Relaxed structures: Cs2AuCuSe2

In Cs2AuCuSe2, every Cs atom was replaced by Na, K or Rb. Each began in the structure of Cs2AuCuSe2, and the atoms and the lattice relaxed within its symmetry.

Cs2AuCuSe2 (C2/m), relaxed in LDA (GPAW):
{"group": "C2/m", "cell": {"a": 15.178, "b": 5.243, "c": 5.245, "beta": 90.79}, "sites": [["Au", "2c", 0, 0, 0.5], ["Cs", "4i", 0.1427, 0.5, 0.7314], ["Cu", "2a", 0, 0, 0], ["Se", "4i", 0.1279, 0, 0.222]]}

Cs2AuCuSe2 (C2/m), relaxed in r2SCAN+D3(BJ)-ATM (our DFT code):
{"group": "C2/m", "cell": {"a": 15.611, "b": 5.385, "c": 5.332, "beta": 90.95}, "sites": [["Au", "2c", 0, 0, 0.5], ["Cs", "4i", 0.1439, 0.5, 0.7326], ["Cu", "2a", 0, 0, 0], ["Se", "4i", 0.1251, 0, 0.2249]]}

Na2AuCuSe2 (C2/m), unstable to distortion according to a learned potential, relaxed in LDA (GPAW):
{"group": "C2/m", "cell": {"a": 13.605, "b": 4.157, "c": 5.018, "beta": 90.32}, "sites": [["Au", "2c", 0, 0, 0.5], ["Cu", "2a", 0, 0, 0], ["Na", "4i", 0.1452, 0.5, 0.261], ["Se", "4i", 0.1455, 0, 0.7904]]}

Na2AuCuSe2 (C2/m), unstable to distortion according to a learned potential, relaxed in r2SCAN+D3(BJ)-ATM (our DFT code):
{"group": "C2/m", "cell": {"a": 13.971, "b": 4.188, "c": 5.032, "beta": 90.71}, "sites": [["Au", "2c", 0, 0, 0.5], ["Cu", "2a", 0, 0, 0], ["Na", "4i", 0.1495, 0.5, 0.7362], ["Se", "4i", 0.1433, 0, 0.2182]]}

K2AuCuSe2 (C2/m), relaxed in LDA (GPAW):
{"group": "C2/m", "cell": {"a": 14.468, "b": 4.645, "c": 5.105, "beta": 90.62}, "sites": [["Au", "2c", 0, 0, 0.5], ["Cu", "2a", 0, 0, 0], ["K", "4i", 0.1455, 0.5, 0.7318], ["Se", "4i", 0.1359, 0, 0.2192]]}

K2AuCuSe2 (C2/m), relaxed in r2SCAN+D3(BJ)-ATM (our DFT code):
{"group": "C2/m", "cell": {"a": 14.864, "b": 4.732, "c": 5.162, "beta": 91.07}, "sites": [["Au", "2c", 0, 0, 0.5], ["Cu", "2a", 0, 0, 0], ["K", "4i", 0.1472, 0.5, 0.7323], ["Se", "4i", 0.1335, 0, 0.2238]]}

Rb2AuCuSe2 (C2/m), relaxed in PBEsol (our DFT code):
{"group": "C2/m", "cell": {"a": 15.09, "b": 5.095, "c": 5.228, "beta": 90.79}, "sites": [["Au", "2c", 0, 0, 0.5], ["Cu", "2a", 0, 0, 0], ["Rb", "4i", 0.1435, 0.5, 0.7349], ["Se", "4i", 0.1298, 0, 0.2239]]}

Rb2AuCuSe2 (C2/m), relaxed in LDA (GPAW):
{"group": "C2/m", "cell": {"a": 14.817, "b": 4.923, "c": 5.166, "beta": 90.78}, "sites": [["Au", "2c", 0, 0, 0.5], ["Cu", "2a", 0, 0, 0], ["Rb", "4i", 0.144, 0.5, 0.732], ["Se", "4i", 0.132, 0, 0.2212]]}

Rb2AuCuSe2 (C2/m), relaxed in r2SCAN+D3(BJ)-ATM (our DFT code):
{"group": "C2/m", "cell": {"a": 15.21, "b": 5.024, "c": 5.236, "beta": 91.06}, "sites": [["Au", "2c", 0, 0, 0.5], ["Cu", "2a", 0, 0, 0], ["Rb", "4i", 0.1454, 0.5, 0.7328], ["Se", "4i", 0.1296, 0, 0.2247]]}

Rb2AuCuSe2 (C2/m), held on the lattice of Cs2AuCuSe2, relaxed in r2SCAN (our DFT code):
{"group": "C2/m", "cell": {"a": 15.688, "b": 5.474, "c": 5.361, "beta": 91.06}, "sites": [["Au", "2c", 0, 0, 0.5], ["Cu", "2a", 0, 0, 0], ["Rb", "4i", 0.1409, 0.5, 0.7357], ["Se", "4i", 0.1249, 0, 0.2262]]}

Rb2AuCuSe2 (C2/m), held on the lattice of Cs2AuCuSe2, relaxed in PBEsol (our DFT code):
{"group": "C2/m", "cell": {"a": 15.454, "b": 5.392, "c": 5.306, "beta": 90.86}, "sites": [["Au", "2c", 0, 0, 0.5], ["Cu", "2a", 0, 0, 0], ["Rb", "4i", 0.1404, 0.5, 0.7383], ["Se", "4i", 0.1262, 0, 0.2253]]}

Rb2AuCuSe2 (C2/m), held on the lattice of Cs2AuCuSe2, relaxed in LDA (GPAW):
{"group": "C2/m", "cell": {"a": 15.18, "b": 5.242, "c": 5.245, "beta": 90.84}, "sites": [["Au", "2c", 0, 0, 0.5], ["Cu", "2a", 0, 0, 0], ["Rb", "4i", 0.1412, 0.5, 0.7353], ["Se", "4i", 0.1284, 0, 0.2227]]}

Rb2AuCuSe2 (C2/m), held on the lattice of Cs2AuCuSe2, relaxed in r2SCAN+D3(BJ)-ATM (our DFT code):
{"group": "C2/m", "cell": {"a": 15.611, "b": 5.385, "c": 5.333, "beta": 90.95}, "sites": [["Au", "2c", 0, 0, 0.5], ["Cu", "2a", 0, 0, 0], ["Rb", "4i", 0.1419, 0.5, 0.7345], ["Se", "4i", 0.1257, 0, 0.2252]]}
